Relaxed crystal structures

Cu(NO3)2 (Pbca), relaxed in r2SCAN+U:
{"group": "Pbca", "cell": {"a": 7.457, "b": 6.645, "c": 8.427}, "sites": [["Cu", "4a", 0, 0, 0], ["N", "8c", 0.3159, 0.3253, 0.3373], ["O", "8c", 0.2062, 0.3153, 0.4518], ["O", "8c", 0.4519, 0.2115, 0.342], ["O", "8c", 0.2947, 0.4377, 0.2248]]}

La4Cu3WO12 (P21/c), relaxed in r2SCAN+U:
{"group": "P2_1/n", "cell": {"a": 8.224, "b": 7.725, "c": 8.147, "beta": 85.12}, "sites": [["La", "4e", 0.7886, 0.2665, 0.7781], ["La", "4e", 0.7833, 0.2388, 0.3042], ["W", "2a", 0, 0, 0], ["Cu", "2d", 0, 0, 0.5], ["Cu", "2b", 0.5, 0, 0], ["Cu", "2c", 0.5, 0, 0.5], ["O", "4e", 0.9418, 0.238, 0.0338], ["O", "4e", 0.0647, 0.0482, 0.7756], ["O", "4e", 0.2184, 0.0459, 0.0549], ["O", "4e", 0.0326, 0.2571, 0.4437], ["O", "4e", 0.5512, 0.0462, 0.261], ["O", "4e", 0.7689, 0.0519, 0.5618]]}

CuTaO3 (R-3c), relaxed in PBEsol:
{"group": "R-3c", "cell": {"a": 5.16, "c": 14.206}, "sites": [["Cu", "6a", 0, 0, 0.25], ["Ta", "6b", 0, 0, 0], ["O", "18e", 0.3816, 0, 0.25]]}

PbCuO2 (Imma), relaxed in HSE06:
{"group": "Imma", "cell": {"a": 8.844, "b": 5.385, "c": 4.808}, "sites": [["Pb", "4e", 0, 0.25, 0.7472], ["Cu", "4c", 0.25, 0.25, 0.25], ["O", "8f", 0.1608, 0, 0]]}

Ac4Cu3WO12 (R-3c), relaxed in r2SCAN+U:
{"group": "R-3c", "cell": {"a": 11.55, "c": 13.706}, "sites": [["Ac", "6a", 0, 0, 0.25], ["Ac", "18e", 0.5101, 0, 0.25], ["W", "6b", 0, 0, 0], ["Cu", "18d", 0.5, 0, 0], ["O", "18e", 0.7227, 0, 0.25], ["O", "18e", 0.2194, 0, 0.25], ["O", "36f", 0.222, 0.5161, 0.2455]]}

Cu2O (Pn-3m), relaxed in HSE06:
{"group": "Pn-3m", "origin": 1, "cell": {"a": 4.282}, "sites": [["O", "2a", 0, 0, 0], ["Cu", "4b", 0.25, 0.25, 0.25]]}
